Relaxed structures from a DFT study of Nb at the Σ11 (113)[1-10] symmetric tilt grain boundary in bcc Mo

They can include metastable forms and reference structures, such as a clean host or a free molecule. Learned potentials proposed many of the starting structures, and made any amorphous part.

A periodic cell (Mo167Nb), relaxed in r2SCAN with the first 24 atoms held:
168
Lattice="6.6838 7.3892 0 -6.6838 7.3892 0 0 0 27.1508" pbc="T T T"
Mo -1.114 4.393 0.204
Mo 3.342 4.393 0.204
Mo -5.57 7.175 0.159
Mo -1.114 7.175 0.159
Mo 3.342 7.175 0.159
Mo 1.114 11.782 0.204
Mo -1.114 1.754 0.411
Mo -3.342 9.143 0.411
Mo 1.114 9.143 0.411
Mo -3.342 6.43 1.465
Mo 1.114 6.43 1.465
Mo 5.57 6.43 1.465
Mo -3.342 3.718 1.669
Mo 1.114 3.717 1.669
Mo -1.114 11.107 1.669
Mo -5.57 8.432 25.178
Mo -1.114 8.432 25.178
Mo 3.342 8.432 25.178
Mo 1.114 3.627 25.896
Mo -1.114 11.016 25.896
Mo 3.342 11.016 25.896
Mo -3.342 6.364 26.037
Mo 1.114 6.364 26.037
Mo 5.57 6.364 26.037
Mo -5.57 8.52 2.286
Mo -1.114 8.52 2.286
Mo 3.342 8.52 2.286
Mo -1.115 5.722 2.753
Mo 3.341 5.722 2.753
Mo 1.113 13.111 2.753
Mo -1.115 3.079 3.087
Mo -3.343 10.468 3.088
Mo 1.113 10.468 3.088
Mo -3.342 7.798 3.659
Mo 1.114 7.798 3.658
Mo 5.57 7.798 3.658
Mo -3.343 5.053 4.148
Mo 1.113 5.053 4.148
Mo -1.115 12.442 4.147
Mo 1.115 2.414 4.573
Mo -1.113 9.802 4.575
Mo 3.342 9.803 4.573
Mo -5.569 7.097 5.075
Mo -1.114 7.098 5.075
Mo 3.342 7.097 5.075
Mo -1.114 4.413 5.552
Mo 3.342 4.412 5.55
Mo 1.114 11.802 5.55
Mo -1.114 1.747 5.997
Mo -3.341 9.135 5.999
Mo 1.114 9.135 5.999
Mo -3.339 6.44 6.487
Mo 1.114 6.44 6.487
Mo 5.571 6.44 6.484
Mo -3.34 3.749 6.971
Mo 1.114 3.748 6.971
Mo -1.113 11.139 6.967
Mo -5.567 8.454 7.446
Mo 3.341 8.454 7.446
Mo -1.113 8.451 7.451
Mo -1.112 5.753 7.937
Mo 3.342 5.753 7.933
Mo 1.117 13.142 7.933
Mo -1.112 3.088 8.393
Mo -3.339 10.476 8.389
Mo 1.116 10.476 8.389
Mo 5.572 7.8 8.844
Mo -3.335 7.797 8.85
Mo 1.111 7.797 8.851
Mo -3.34 5.081 9.363
Mo 1.115 5.081 9.362
Mo -1.113 12.471 9.357
Mo 1.122 2.45 9.799
Mo -1.111 9.848 9.8
Mo 3.338 9.839 9.799
Mo -5.564 7.09 10.249
Mo 3.34 7.09 10.249
Mo -1.112 7.08 10.274
Mo -1.111 4.406 10.872
Mo 3.346 4.424 10.887
Mo 1.117 11.813 10.887
Mo -1.111 1.766 11.183
Mo -3.336 9.166 11.182
Mo 1.114 9.166 11.182
Mo -3.342 6.358 11.617
Mo 1.12 6.357 11.617
Mo 5.573 6.36 11.59
Mo -3.341 3.762 12.306
Mo 1.118 3.762 12.305
Mo -1.112 11.178 12.32
Mo -5.567 8.418 12.454
Mo 3.345 8.418 12.453
Mo -1.111 8.464 12.463
Mo 5.574 7.611 13.73
Mo -3.342 7.659 13.741
Mo 1.122 7.658 13.741
Mo -1.112 2.949 13.764
Nb -1.113 5.645 13.811
Mo -3.347 10.421 13.776
Mo 1.123 10.42 13.776
Mo 3.328 5.656 13.987
Mo 1.132 13.045 13.986
Mo -5.569 8.375 15.043
Mo -1.109 8.397 15.049
Mo 3.35 8.376 15.043
Mo -3.329 3.693 15.241
Mo 1.106 3.693 15.241
Mo -1.111 11.089 15.24
Mo -3.341 6.287 15.863
Mo 1.118 6.287 15.863
Mo 5.573 6.284 15.87
Mo -1.111 1.678 16.336
Mo -3.34 9.085 16.334
Mo 1.118 9.085 16.334
Mo -1.111 4.327 16.668
Mo 3.344 4.334 16.664
Mo 1.118 11.723 16.664
Mo -5.561 7.002 17.235
Mo -1.111 6.999 17.232
Mo 3.338 7.002 17.235
Mo 1.12 2.356 17.727
Mo -1.11 9.75 17.732
Mo 3.343 9.745 17.727
Mo -3.34 4.995 18.152
Mo 1.115 4.995 18.152
Mo -1.113 12.386 18.151
Mo -3.338 7.701 18.657
Mo 1.114 7.702 18.657
Mo 5.572 7.702 18.659
Mo -1.112 2.997 19.127
Mo -3.339 10.386 19.131
Mo 1.116 10.386 19.131
Mo -1.112 5.662 19.578
Mo 3.342 5.661 19.577
Mo 1.117 13.05 19.577
Mo -5.568 8.356 20.063
Mo -1.113 8.356 20.064
Mo 3.343 8.356 20.063
Mo 1.115 3.658 20.549
Mo 3.344 11.047 20.549
Mo -1.113 11.048 20.552
Mo -3.341 6.34 21.026
Mo 1.115 6.34 21.026
Mo 5.571 6.34 21.027
Mo -1.112 1.653 21.517
Mo -3.34 9.042 21.515
Mo 1.116 9.042 21.515
Mo -1.114 4.317 21.968
Mo 3.342 4.317 21.97
Mo 1.114 11.707 21.97
Mo -5.569 6.991 22.427
Mo -1.113 6.992 22.428
Mo 3.343 6.991 22.427
Mo 1.115 2.32 22.939
Mo -1.113 9.709 22.939
Mo 3.343 9.709 22.939
Mo -3.343 4.945 23.385
Mo 1.114 4.945 23.385
Mo -1.115 12.335 23.386
Mo -3.342 7.701 23.832
Mo 1.114 7.701 23.832
Mo 5.57 7.701 23.832
Mo -1.114 2.98 24.474
Mo -3.342 10.369 24.472
Mo 1.113 10.369 24.472
Mo -1.113 5.625 24.766
Mo 3.343 5.626 24.767
Mo 1.115 13.015 24.767

A periodic cell (Mo167Nb), relaxed in r2SCAN with the first 24 atoms held:
168
Lattice="6.6838 7.3892 0 -6.6838 7.3892 0 0 0 27.1508" pbc="T T T"
Mo -1.114 4.393 0.204
Mo 3.342 4.393 0.204
Mo -5.57 7.175 0.159
Mo -1.114 7.175 0.159
Mo 3.342 7.175 0.159
Mo 1.114 11.782 0.204
Mo -1.114 1.754 0.411
Mo -3.342 9.143 0.411
Mo 1.114 9.143 0.411
Mo -3.342 6.43 1.465
Mo 1.114 6.43 1.465
Mo 5.57 6.43 1.465
Mo -3.342 3.718 1.669
Mo 1.114 3.717 1.669
Mo -1.114 11.107 1.669
Mo -5.57 8.432 25.178
Mo -1.114 8.432 25.178
Mo 3.342 8.432 25.178
Mo 1.114 3.627 25.896
Mo -1.114 11.016 25.896
Mo 3.342 11.016 25.896
Mo -3.342 6.364 26.037
Mo 1.114 6.364 26.037
Mo 5.57 6.364 26.037
Mo -5.57 8.522 2.286
Mo -1.114 8.522 2.285
Mo 3.342 8.522 2.286
Mo -1.115 5.724 2.749
Mo 3.341 5.724 2.752
Mo 1.113 13.113 2.752
Mo -1.115 3.082 3.091
Mo -3.343 10.471 3.088
Mo 1.113 10.471 3.088
Mo -3.342 7.802 3.656
Mo 1.114 7.802 3.656
Mo 5.57 7.802 3.655
Mo -3.344 5.057 4.148
Mo 1.114 5.057 4.148
Mo -1.115 12.446 4.149
Mo 1.114 2.418 4.574
Mo -1.113 9.809 4.571
Mo 3.343 9.808 4.574
Mo -5.57 7.103 5.077
Mo -1.114 7.102 5.073
Mo 3.343 7.103 5.077
Mo -1.114 4.419 5.546
Mo 3.341 4.418 5.551
Mo 1.114 11.807 5.551
Mo -1.114 1.753 6.002
Mo -3.342 9.141 5.997
Mo 1.114 9.141 5.997
Mo -3.341 6.447 6.481
Mo 1.116 6.447 6.481
Mo 5.571 6.449 6.483
Mo -3.343 3.754 6.968
Mo 1.116 3.754 6.968
Mo -1.113 11.144 6.973
Mo -5.567 8.459 7.446
Mo -1.113 8.463 7.437
Mo 3.341 8.46 7.446
Mo -1.113 5.758 7.932
Mo 3.341 5.758 7.936
Mo 1.117 13.148 7.936
Mo -1.112 3.089 8.38
Mo -3.338 10.481 8.391
Mo 1.114 10.481 8.391
Mo -3.343 7.809 8.844
Mo 1.117 7.809 8.844
Mo 5.571 7.804 8.845
Mo -3.353 5.093 9.353
Mo 1.127 5.093 9.354
Mo -1.113 12.481 9.36
Mo 1.115 2.466 9.806
Mo -1.112 9.85 9.807
Mo 3.345 9.855 9.807
Mo -5.573 7.1 10.249
Mo -1.112 7.123 10.234
Mo 3.349 7.1 10.249
Mo 3.353 4.426 10.897
Nb -1.111 4.452 10.939
Mo 1.108 11.816 10.896
Mo -1.112 1.766 11.193
Mo -3.339 9.172 11.189
Mo 1.115 9.172 11.189
Mo -3.361 6.369 11.598
Mo 1.138 6.369 11.598
Mo 5.572 6.365 11.604
Mo -1.112 11.166 12.327
Mo -3.375 3.777 12.351
Mo 1.151 3.776 12.351
Mo -5.565 8.428 12.461
Mo -1.112 8.415 12.46
Mo 3.341 8.429 12.461
Mo -3.342 7.621 13.733
Mo 1.122 7.62 13.733
Mo 5.574 7.626 13.736
Mo -1.113 3.014 13.798
Mo -3.34 10.401 13.783
Mo 1.115 10.401 13.783
Mo 3.35 5.657 14.027
Mo 1.109 13.046 14.028
Mo -1.112 5.644 14.066
Mo -5.566 8.364 15.043
Mo -1.11 8.361 15.041
Mo 3.346 8.363 15.043
Mo 1.118 3.681 15.261
Mo -1.112 11.07 15.251
Mo 3.342 11.07 15.261
Mo -3.343 6.27 15.865
Mo 1.119 6.27 15.865
Mo 5.572 6.27 15.861
Mo -1.111 1.68 16.334
Mo -3.339 9.066 16.334
Mo 1.116 9.066 16.334
Mo -1.111 4.322 16.683
Mo 3.346 4.318 16.672
Mo 1.115 11.707 16.672
Mo -5.569 6.992 17.239
Mo -1.112 6.993 17.241
Mo 3.345 6.992 17.239
Mo 1.118 2.344 17.732
Mo -1.111 9.733 17.729
Mo 3.345 9.733 17.732
Mo -3.341 4.986 18.157
Mo 1.115 4.986 18.157
Mo -1.113 12.374 18.155
Mo -3.34 7.689 18.657
Mo 1.116 7.689 18.657
Mo 5.571 7.689 18.656
Mo -1.112 2.986 19.134
Mo -3.34 10.375 19.133
Mo 1.116 10.375 19.133
Mo -1.113 5.653 19.582
Mo 3.344 5.652 19.58
Mo 1.115 13.041 19.58
Mo -5.569 8.347 20.068
Mo -1.113 8.348 20.068
Mo 3.343 8.347 20.068
Mo 1.115 3.65 20.553
Mo -1.113 11.039 20.552
Mo 3.343 11.039 20.553
Mo -3.342 6.333 21.029
Mo 1.115 6.333 21.029
Mo 5.57 6.333 21.028
Mo -1.112 1.645 21.515
Mo -3.34 9.035 21.516
Mo 1.116 9.035 21.516
Mo -1.114 4.312 21.973
Mo 3.342 4.311 21.972
Mo 1.114 11.701 21.972
Mo -5.569 6.987 22.429
Mo -1.113 6.987 22.429
Mo 3.343 6.986 22.429
Mo 1.115 2.317 22.941
Mo -1.113 9.706 22.941
Mo 3.343 9.706 22.941
Mo -3.343 4.942 23.387
Mo 1.113 4.942 23.387
Mo -1.114 12.331 23.386
Mo -3.342 7.698 23.832
Mo 1.114 7.698 23.832
Mo 5.57 7.698 23.832
Mo -1.115 2.977 24.473
Mo -3.342 10.366 24.473
Mo 1.114 10.366 24.473
Mo -1.113 5.624 24.768
Mo 3.343 5.624 24.768
Mo 1.115 13.013 24.768

A periodic cell (Mo167Nb), relaxed in r2SCAN with the first 24 atoms held:
168
Lattice="6.6838 7.3892 0 -6.6838 7.3892 0 0 0 27.1508" pbc="T T T"
Mo -1.114 4.393 0.204
Mo 3.342 4.393 0.204
Mo -5.57 7.175 0.159
Mo -1.114 7.175 0.159
Mo 3.342 7.175 0.159
Mo 1.114 11.782 0.204
Mo -1.114 1.754 0.411
Mo -3.342 9.143 0.411
Mo 1.114 9.143 0.411
Mo -3.342 6.43 1.465
Mo 1.114 6.43 1.465
Mo 5.57 6.43 1.465
Mo -3.342 3.718 1.669
Mo 1.114 3.717 1.669
Mo -1.114 11.107 1.669
Mo -5.57 8.432 25.178
Mo -1.114 8.432 25.178
Mo 3.342 8.432 25.178
Mo 1.114 3.627 25.896
Mo -1.114 11.016 25.896
Mo 3.342 11.016 25.896
Mo -3.342 6.364 26.037
Mo 1.114 6.364 26.037
Mo 5.57 6.364 26.037
Mo -5.57 8.523 2.284
Mo -1.114 8.522 2.284
Mo 3.342 8.523 2.284
Mo -1.115 5.724 2.752
Mo 3.341 5.724 2.751
Mo 1.113 13.114 2.752
Mo -1.115 3.081 3.087
Mo -3.343 10.471 3.087
Mo 1.112 10.472 3.086
Mo -3.343 7.802 3.658
Mo 1.114 7.802 3.657
Mo 5.57 7.802 3.658
Mo -3.343 5.056 4.147
Mo 1.113 5.057 4.145
Mo -1.115 12.446 4.147
Mo 1.114 2.419 4.575
Mo -1.114 9.808 4.572
Mo 3.342 9.808 4.572
Mo -5.57 7.103 5.073
Mo -1.115 7.103 5.073
Mo 3.342 7.103 5.073
Mo -1.116 4.419 5.549
Mo 3.342 4.419 5.549
Mo 1.113 11.808 5.551
Mo -1.113 1.752 5.997
Mo -3.344 9.142 5.997
Mo 1.113 9.144 5.992
Mo -3.342 6.448 6.486
Mo 1.115 6.448 6.481
Mo 5.572 6.448 6.486
Mo -3.341 3.755 6.97
Mo 1.114 3.758 6.966
Mo -1.115 11.145 6.97
Mo -5.57 8.464 7.45
Mo -1.115 8.463 7.443
Mo 3.343 8.463 7.443
Mo -1.114 5.762 7.928
Mo 3.343 5.762 7.928
Mo 1.114 13.15 7.933
Mo -1.113 3.095 8.387
Mo -3.341 10.485 8.387
Mo 1.115 10.485 8.391
Mo -3.34 7.805 8.846
Mo 1.115 7.816 8.832
Mo 5.569 7.805 8.846
Mo -3.34 5.089 9.361
Mo 1.114 5.092 9.358
Mo -1.116 12.478 9.361
Mo 1.115 2.461 9.799
Mo -1.111 9.852 9.806
Mo 3.341 9.852 9.806
Mo -1.119 7.104 10.242
Mo 3.349 7.104 10.242
Mo -5.569 7.095 10.251
Mo -1.127 4.438 10.878
Mo 3.358 4.438 10.879
Mo 1.116 11.817 10.895
Mo -1.109 1.789 11.188
Mo -3.344 9.178 11.187
Mo 1.115 9.17 11.188
Mo -3.341 6.362 11.605
Mo 1.115 6.416 11.564
Mo 5.571 6.362 11.605
Mo -3.347 3.782 12.325
Mo -1.107 11.171 12.325
Nb 1.115 3.824 12.358
Mo -5.569 8.408 12.456
Mo -1.115 8.428 12.459
Mo 3.345 8.428 12.459
Mo -3.342 7.633 13.732
Mo 1.117 7.601 13.729
Mo 5.575 7.633 13.732
Mo -1.147 3.012 13.801
Mo -3.308 10.401 13.8
Mo 1.114 10.393 13.781
Mo -1.134 5.646 14.045
Mo 3.364 5.646 14.044
Mo 1.114 13.037 14.011
Mo -1.108 8.349 15.042
Mo 3.342 8.35 15.042
Mo -5.566 8.366 15.043
Mo 1.116 3.666 15.297
Mo -1.105 11.061 15.253
Mo 3.336 11.061 15.253
Mo -3.342 6.262 15.855
Mo 1.115 6.255 15.865
Mo 5.573 6.261 15.854
Mo -1.117 1.665 16.34
Mo -3.335 9.054 16.341
Mo 1.116 9.052 16.332
Mo -1.118 4.31 16.682
Mo 3.35 4.31 16.682
Mo 1.116 11.699 16.674
Mo -5.568 6.984 17.237
Mo -1.112 6.982 17.24
Mo 3.344 6.982 17.24
Mo 1.116 2.337 17.734
Mo -1.109 9.723 17.732
Mo 3.342 9.723 17.732
Mo -3.343 4.978 18.153
Mo 1.114 4.981 18.163
Mo -1.112 12.367 18.154
Mo -3.342 7.681 18.656
Mo 1.115 7.681 18.657
Mo 5.572 7.681 18.656
Mo -1.114 2.979 19.136
Mo -3.34 10.368 19.136
Mo 1.115 10.367 19.132
Mo -1.115 5.646 19.582
Mo 3.344 5.646 19.582
Mo 1.115 13.035 19.579
Mo -5.569 8.341 20.069
Mo -1.113 8.341 20.069
Mo 3.342 8.341 20.068
Mo 1.115 3.644 20.555
Mo -1.112 11.033 20.553
Mo 3.342 11.033 20.553
Mo -3.342 6.327 21.029
Mo 1.114 6.327 21.031
Mo 5.571 6.327 21.029
Mo -1.113 1.64 21.516
Mo -3.34 9.029 21.516
Mo 1.115 9.029 21.516
Mo -1.115 4.307 21.974
Mo 3.342 4.307 21.974
Mo 1.114 11.696 21.972
Mo -5.569 6.983 22.429
Mo -1.113 6.982 22.43
Mo 3.343 6.982 22.43
Mo 1.115 2.313 22.941
Mo -1.113 9.702 22.941
Mo 3.342 9.702 22.941
Mo -3.343 4.939 23.387
Mo 1.113 4.939 23.388
Mo -1.114 12.328 23.387
Mo -3.342 7.695 23.832
Mo 1.114 7.696 23.833
Mo 5.57 7.695 23.832
Mo -1.115 2.975 24.473
Mo -3.342 10.365 24.473
Mo 1.113 10.365 24.473
Mo -1.113 5.622 24.769
Mo 3.343 5.622 24.769
Mo 1.115 13.011 24.768

A periodic cell (Mo167Nb), relaxed in r2SCAN with the first 24 atoms held:
168
Lattice="6.6838 7.3892 0 -6.6838 7.3892 0 0 0 27.1508" pbc="T T T"
Mo -1.114 4.393 0.204
Mo 3.342 4.393 0.204
Mo -5.57 7.175 0.159
Mo -1.114 7.175 0.159
Mo 3.342 7.175 0.159
Mo 1.114 11.782 0.204
Mo -1.114 1.754 0.411
Mo -3.342 9.143 0.411
Mo 1.114 9.143 0.411
Mo -3.342 6.43 1.465
Mo 1.114 6.43 1.465
Mo 5.57 6.43 1.465
Mo -3.342 3.718 1.669
Mo 1.114 3.717 1.669
Mo -1.114 11.107 1.669
Mo -5.57 8.432 25.178
Mo -1.114 8.432 25.178
Mo 3.342 8.432 25.178
Mo 1.114 3.627 25.896
Mo -1.114 11.016 25.896
Mo 3.342 11.016 25.896
Mo -3.342 6.364 26.037
Mo 1.114 6.364 26.037
Mo 5.57 6.364 26.037
Mo -5.57 8.513 2.287
Mo -1.114 8.513 2.287
Mo 3.342 8.513 2.287
Mo -1.114 5.712 2.751
Mo 3.341 5.712 2.752
Mo 1.113 13.102 2.752
Mo -1.115 3.067 3.086
Mo -3.343 10.456 3.086
Mo 1.113 10.456 3.086
Mo -3.342 7.782 3.66
Mo 1.114 7.782 3.66
Mo 5.57 7.782 3.661
Mo -3.342 5.036 4.145
Mo 1.114 5.036 4.145
Mo -1.114 12.426 4.145
Mo 1.115 2.395 4.57
Mo -1.113 9.784 4.57
Mo 3.343 9.784 4.57
Mo -5.569 7.076 5.072
Mo -1.113 7.077 5.072
Mo 3.343 7.076 5.073
Mo -1.114 4.389 5.545
Mo 3.342 4.389 5.546
Mo 1.114 11.778 5.546
Mo -1.113 1.718 6.001
Mo -3.341 9.108 6
Mo 1.115 9.108 6
Mo -3.34 6.41 6.485
Mo 1.116 6.41 6.485
Mo 5.572 6.409 6.486
Mo -3.341 3.719 6.964
Mo 1.115 3.719 6.964
Mo -1.113 11.108 6.965
Mo -5.569 8.417 7.443
Mo -1.113 8.418 7.443
Mo 3.343 8.418 7.443
Mo -1.112 5.72 7.927
Mo 3.344 5.719 7.929
Mo 1.115 13.109 7.929
Mo -1.112 3.049 8.384
Mo -3.339 10.437 8.385
Mo 1.116 10.438 8.385
Mo -3.341 7.751 8.856
Mo 1.116 7.751 8.856
Mo 5.572 7.751 8.857
Mo -3.341 5.043 9.356
Mo 1.116 5.043 9.356
Mo -1.113 12.431 9.359
Mo 1.117 2.401 9.785
Mo -1.111 9.789 9.787
Mo 3.344 9.79 9.785
Mo -5.569 7.046 10.268
Mo -1.112 7.047 10.266
Mo 3.346 7.046 10.268
Mo -1.111 4.373 10.835
Mo 3.347 4.368 10.845
Mo 1.115 11.758 10.846
Mo -1.111 1.727 11.182
Mo -3.338 9.112 11.181
Mo 1.116 9.112 11.181
Mo -3.343 6.314 11.636
Mo 1.12 6.314 11.636
Mo 5.572 6.314 11.64
Mo -3.342 3.721 12.253
Mo 1.119 3.721 12.253
Mo -1.112 11.11 12.264
Mo -5.566 8.401 12.469
Mo -1.111 8.398 12.472
Mo 3.345 8.4 12.469
Mo -1.113 5.656 13.466
Mo 3.35 5.666 13.515
Mo 1.109 13.055 13.517
Mo -1.112 3.022 13.715
Mo -3.34 10.406 13.731
Mo 1.115 10.406 13.731
Mo -3.342 7.623 13.772
Mo 1.122 7.622 13.773
Mo 5.574 7.63 13.77
Mo -5.563 8.407 15.053
Mo -1.11 8.396 15.052
Mo 3.343 8.407 15.053
Mo -3.374 3.747 15.165
Mo 1.152 3.747 15.165
Mo -1.111 11.137 15.188
Mo -3.359 6.336 15.905
Mo 1.136 6.336 15.905
Mo 5.572 6.332 15.898
Mo -1.111 1.728 16.322
Mo -3.339 9.135 16.325
Mo 1.116 9.135 16.325
Nb -1.111 4.409 16.58
Mo 3.353 4.385 16.618
Mo 1.108 11.775 16.619
Mo -5.572 7.052 17.253
Mo -1.111 7.075 17.269
Mo 3.349 7.052 17.254
Mo 1.117 2.416 17.712
Mo -1.11 9.801 17.711
Mo 3.346 9.806 17.712
Mo -1.113 12.431 18.15
Mo -3.353 5.043 18.157
Mo 1.128 5.043 18.157
Mo 5.572 7.748 18.668
Mo -3.341 7.753 18.669
Mo 1.118 7.754 18.669
Mo -1.111 3.031 19.137
Mo -3.337 10.423 19.127
Mo 1.114 10.423 19.127
Mo -1.113 5.695 19.575
Mo 3.342 5.695 19.57
Mo 1.117 13.085 19.57
Mo -5.566 8.393 20.064
Mo -1.112 8.397 20.072
Mo 3.341 8.393 20.064
Mo 1.117 3.69 20.549
Mo -1.112 11.08 20.544
Mo 3.342 11.079 20.549
Mo -3.341 6.373 21.031
Mo 1.115 6.373 21.031
Mo 5.571 6.375 21.03
Mo -1.112 1.685 21.514
Mo -3.34 9.072 21.519
Mo 1.115 9.072 21.52
Mo -1.113 4.344 21.971
Mo 3.342 4.343 21.966
Mo 1.115 11.732 21.966
Mo -5.569 7.015 22.422
Mo -1.113 7.014 22.427
Mo 3.344 7.016 22.423
Mo 1.115 2.34 22.939
Mo -1.112 9.731 22.942
Mo 3.344 9.73 22.939
Mo -3.343 4.964 23.383
Mo 1.115 4.964 23.383
Mo -1.114 12.352 23.382
Mo -3.342 7.718 23.836
Mo 1.115 7.718 23.836
Mo 5.57 7.719 23.838
Mo -1.114 2.993 24.468
Mo -3.342 10.382 24.471
Mo 1.114 10.382 24.471
Mo -1.113 5.635 24.769
Mo 3.343 5.634 24.767
Mo 1.114 13.023 24.767

A periodic cell (Mo167Nb), relaxed in r2SCAN with the first 24 atoms held:
168
Lattice="6.6838 7.3892 0 -6.6838 7.3892 0 0 0 27.1508" pbc="T T T"
Mo -1.114 4.393 0.204
Mo 3.342 4.393 0.204
Mo -5.57 7.175 0.159
Mo -1.114 7.175 0.159
Mo 3.342 7.175 0.159
Mo 1.114 11.782 0.204
Mo -1.114 1.754 0.411
Mo -3.342 9.143 0.411
Mo 1.114 9.143 0.411
Mo -3.342 6.43 1.465
Mo 1.114 6.43 1.465
Mo 5.57 6.43 1.465
Mo -3.342 3.718 1.669
Mo 1.114 3.717 1.669
Mo -1.114 11.107 1.669
Mo -5.57 8.432 25.178
Mo -1.114 8.432 25.178
Mo 3.342 8.432 25.178
Mo 1.114 3.627 25.896
Mo -1.114 11.016 25.896
Mo 3.342 11.016 25.896
Mo -3.342 6.364 26.037
Mo 1.114 6.364 26.037
Mo 5.57 6.364 26.037
Mo -5.57 8.521 2.285
Mo -1.114 8.522 2.285
Mo 3.342 8.522 2.285
Mo -1.115 5.724 2.751
Mo 3.341 5.723 2.751
Mo 1.113 13.113 2.751
Mo -1.115 3.082 3.088
Mo -3.343 10.471 3.088
Mo 1.113 10.471 3.088
Mo -3.342 7.801 3.656
Mo 1.114 7.801 3.656
Mo 5.57 7.801 3.657
Mo -3.343 5.056 4.147
Mo 1.113 5.056 4.147
Mo -1.115 12.445 4.147
Mo 1.115 2.417 4.572
Mo -1.113 9.807 4.572
Mo 3.343 9.807 4.572
Mo -5.57 7.101 5.075
Mo -1.114 7.101 5.075
Mo 3.342 7.102 5.074
Mo -1.114 4.416 5.549
Mo 3.342 4.417 5.548
Mo 1.114 11.806 5.549
Mo -1.114 1.751 5.996
Mo -3.341 9.14 5.997
Mo 1.115 9.14 5.996
Mo -3.34 6.445 6.481
Mo 1.116 6.446 6.482
Mo 5.572 6.446 6.482
Mo -3.341 3.753 6.968
Mo 1.114 3.754 6.969
Mo -1.112 11.144 6.969
Mo -5.568 8.46 7.445
Mo -1.113 8.46 7.445
Mo 3.343 8.46 7.445
Mo -1.114 5.758 7.934
Mo 3.343 5.76 7.93
Mo 1.117 13.148 7.934
Mo -1.111 3.093 8.389
Mo -3.339 10.485 8.384
Mo 1.116 10.483 8.389
Mo -3.34 7.811 8.847
Mo 1.116 7.807 8.845
Mo 5.571 7.807 8.845
Mo -3.341 5.09 9.355
Mo 1.116 5.091 9.355
Mo -1.113 12.481 9.355
Mo 1.115 2.464 9.802
Mo -1.11 9.853 9.802
Mo 3.345 9.854 9.805
Mo -5.571 7.094 10.248
Mo -1.108 7.094 10.248
Mo 3.344 7.096 10.248
Mo -1.107 4.426 10.896
Mo 3.345 4.427 10.882
Mo 1.114 11.815 10.895
Mo -1.114 1.78 11.185
Mo -3.339 9.163 11.177
Mo 1.119 9.169 11.185
Mo -3.339 6.358 11.588
Mo 1.117 6.367 11.599
Mo 5.573 6.366 11.599
Mo -3.34 3.783 12.321
Mo 1.093 3.788 12.304
Mo -1.088 11.177 12.303
Mo -5.565 8.426 12.454
Mo -1.114 8.425 12.454
Mo 3.345 8.433 12.455
Mo -3.338 7.585 13.732
Mo 1.111 7.635 13.729
Mo 5.582 7.635 13.729
Mo -1.117 3.019 13.78
Nb -3.34 10.395 13.777
Mo 1.121 10.408 13.78
Mo -1.098 5.647 13.998
Mo 1.101 13.036 13.998
Mo 3.343 5.715 14.072
Mo -5.56 8.361 15.045
Mo -1.114 8.361 15.045
Mo 3.346 8.366 15.039
Mo 3.345 11.078 15.246
Mo 1.095 3.689 15.264
Mo -1.089 11.078 15.264
Mo -3.339 6.266 15.875
Mo 1.114 6.277 15.86
Mo 5.576 6.276 15.86
Mo -1.113 1.676 16.334
Mo -3.339 9.063 16.341
Mo 1.119 9.066 16.334
Mo -1.109 4.319 16.67
Mo 3.345 4.322 16.68
Mo 1.115 11.708 16.67
Mo -5.57 6.992 17.239
Mo -1.108 6.992 17.239
Mo 3.345 6.993 17.239
Mo 1.116 2.346 17.733
Mo -1.109 9.735 17.733
Mo 3.345 9.736 17.728
Mo -3.341 4.988 18.157
Mo 1.117 4.989 18.159
Mo -1.114 12.379 18.159
Mo -3.34 7.695 18.655
Mo 1.117 7.692 18.657
Mo 5.571 7.692 18.657
Mo -1.111 2.988 19.133
Mo -3.34 10.379 19.137
Mo 1.116 10.377 19.133
Mo -1.113 5.654 19.579
Mo 3.344 5.655 19.583
Mo 1.116 13.043 19.579
Mo -5.569 8.349 20.067
Mo -1.113 8.349 20.068
Mo 3.343 8.349 20.068
Mo 1.115 3.652 20.553
Mo -1.111 11.041 20.553
Mo 3.343 11.04 20.553
Mo -3.341 6.334 21.031
Mo 1.115 6.335 21.03
Mo 5.571 6.335 21.03
Mo -1.112 1.647 21.516
Mo -3.34 9.036 21.515
Mo 1.116 9.036 21.516
Mo -1.114 4.312 21.972
Mo 3.342 4.313 21.974
Mo 1.114 11.701 21.972
Mo -5.569 6.987 22.428
Mo -1.113 6.987 22.428
Mo 3.343 6.988 22.429
Mo 1.115 2.317 22.941
Mo -1.113 9.706 22.941
Mo 3.343 9.706 22.941
Mo -3.342 4.942 23.387
Mo 1.113 4.942 23.387
Mo -1.114 12.332 23.387
Mo -3.342 7.699 23.834
Mo 1.114 7.699 23.833
Mo 5.57 7.699 23.833
Mo -1.114 2.978 24.472
Mo -3.342 10.367 24.472
Mo 1.114 10.367 24.472
Mo -1.113 5.624 24.768
Mo 3.343 5.624 24.769
Mo 1.115 13.013 24.768
